Relaxed crystal structures

Na3Li2IO6 (C2/m), relaxed in r2SCAN:
{"group": "C2/m", "cell": {"a": 5.583, "b": 9.982, "c": 5.197, "beta": 105.51}, "sites": [["Na", "2a", 0, 0, 0], ["Na", "4h", 0, 0.172, 0.5], ["Li", "4g", 0, 0.3725, 0], ["I", "2d", 0, 0.5, 0.5], ["O", "4i", 0.284, 0, 0.7264], ["O", "8j", 0.1889, 0.3659, 0.7223]]}

NaBO2 (R-3c), relaxed in r2SCAN:
{"group": "R-3c", "cell": {"a": 11.793, "c": 10.431}, "sites": [["Na", "18e", 0.6941, 0, 0.25], ["B", "18e", 0.1222, 0, 0.25], ["O", "18e", 0.2335, 0, 0.25], ["O", "18e", 0.8836, 0, 0.25]]}

KNaB2O4 (R32), relaxed in r2SCAN:
{"group": "R32", "cell": {"a": 12.423, "c": 6.834}, "sites": [["Na", "9d", 0.4405, 0, 0], ["B", "9d", 0.1163, 0, 0], ["O", "9d", 0.2224, 0, 0], ["O", "9d", 0.8894, 0, 0], ["K", "9e", 0.5603, 0, 0.5], ["B", "9e", 0.8842, 0, 0.5], ["O", "9e", 0.7789, 0, 0.5], ["O", "9e", 0.1119, 0, 0.5]]}

KNaB2O4 (R3), relaxed in r2SCAN:
{"group": "R3", "cell": {"a": 12.388, "c": 6.823}, "sites": [["Na", "9b", 0.4289, 0.0116, 0], ["B", "9b", 0.1154, -0.0024, 0.0018], ["O", "9b", 0.2204, -0.0051, 0.0068], ["O", "9b", 0.8904, 0.0023, -0.0014], ["K", "9b", 0.5668, 0.0045, 0.5094], ["B", "9b", 0.8725, 0.9736, 0.4894], ["O", "9b", 0.7568, 0.9484, 0.4747], ["O", "9b", 0.1227, 0.0256, 0.4965]]}

KNa2B3O6 (C2/c), relaxed in r2SCAN:
{"group": "C2/c", "cell": {"a": 8.262, "b": 12.125, "c": 6.705, "beta": 121.46}, "sites": [["K", "4e", 0, 0.0604, 0.25], ["Na", "8f", 0.1626, 0.2178, 0.698], ["B", "4e", 0, 0.3913, 0.25], ["B", "8f", 0.1763, 0.4301, 0.8679], ["O", "4e", 0, 0.2832, 0.25], ["O", "4e", 0, 0.6245, 0.25], ["O", "8f", 0.1642, 0.1249, 0.0154], ["O", "8f", 0.1692, 0.4536, 0.3453]]}

RbNa2B3O6 (C2/c), relaxed in r2SCAN:
{"group": "C2/c", "cell": {"a": 8.155, "b": 12.362, "c": 7.351, "beta": 122.61}, "sites": [["Rb", "4e", 0, 0.0673, 0.25], ["Na", "8f", 0.1758, 0.209, 0.7245], ["B", "4e", 0, 0.4047, 0.25], ["B", "8f", 0.18, 0.4207, 0.867], ["O", "4e", 0, 0.2988, 0.25], ["O", "4e", 0, 0.6337, 0.25], ["O", "8f", 0.1569, 0.1318, 0.0077], ["O", "8f", 0.1723, 0.4664, 0.3311]]}

KNaB2O4 (C2), relaxed in r2SCAN:
{"group": "C2", "cell": {"a": 8.449, "b": 12.514, "c": 6.725, "beta": 122.14}, "sites": [["K", "2a", 0, 0.44, 0], ["Na", "4c", 0.6768, 0.7796, 0.4555], ["B", "2a", 0, 0.117, 0], ["B", "4c", 0.174, 0.9443, 0.1315], ["O", "2a", 0, 0.2222, 0], ["O", "4c", 0.3324, 0.8916, 0.2488], ["O", "2a", 0, 0.8923, 0], ["O", "4c", 0.1671, 0.057, 0.1243], ["Na", "2b", 0, 0.547, 0.5], ["K", "4c", 0.6609, 0.2204, 0.9425], ["B", "2b", 0, 0.8908, 0.5], ["B", "4c", 0.173, 0.0634, 0.5937], ["O", "2b", 0, 0.7863, 0.5], ["O", "4c", 0.3317, 0.1154, 0.6852], ["O", "2b", 0, 0.1172, 0.5], ["O", "4c", 0.1658, 0.9508, 0.5884]]}

KNa2B3O6 (Cc), relaxed in r2SCAN:
{"group": "Cc", "cell": {"a": 8.431, "b": 12.107, "c": 6.69, "beta": 122.59}, "sites": [["Na", "4a", 0, 0.4397, 0.75], ["K", "4a", 0.6502, 0.7774, 0.1995], ["Na", "4a", 0.3223, 0.7757, 0.3118], ["B", "4a", -0.0056, 0.1259, 0.7405], ["B", "4a", 0.1713, 0.9494, 0.8949], ["B", "4a", 0.8196, 0.948, 0.6496], ["O", "4a", -0.0074, 0.234, 0.7285], ["O", "4a", 0.3318, 0.8958, 1.0081], ["O", "4a", 0.6597, 0.8946, 0.55], ["O", "4a", -0.0042, 0.8944, 0.7843], ["O", "4a", 0.8275, 0.063, 0.6245], ["O", "4a", 0.164, 0.0659, 0.8768]]}

KNa2B3O6 (P21/c), relaxed in r2SCAN:
{"group": "P2_1/c", "cell": {"a": 8.362, "b": 12.16, "c": 6.551, "beta": 121.4}, "sites": [["Na", "4e", 0.7593, 0.1897, 0.7658], ["K", "4e", 0.4116, 0.5245, 0.1943], ["Na", "4e", 0.0785, 0.5262, 0.3005], ["B", "4e", 0.7685, 0.8761, 0.7644], ["B", "4e", 0.9225, 0.6924, 0.8596], ["B", "4e", 0.5734, 0.7067, 0.6172], ["O", "4e", 0.7791, 0.9835, 0.7863], ["O", "4e", 0.0742, 0.6319, 0.9714], ["O", "4e", 0.4075, 0.6608, 0.5212], ["O", "4e", 0.7421, 0.6455, 0.7197], ["O", "4e", 0.5959, 0.8216, 0.6234], ["O", "4e", 0.9294, 0.8085, 0.8747]]}
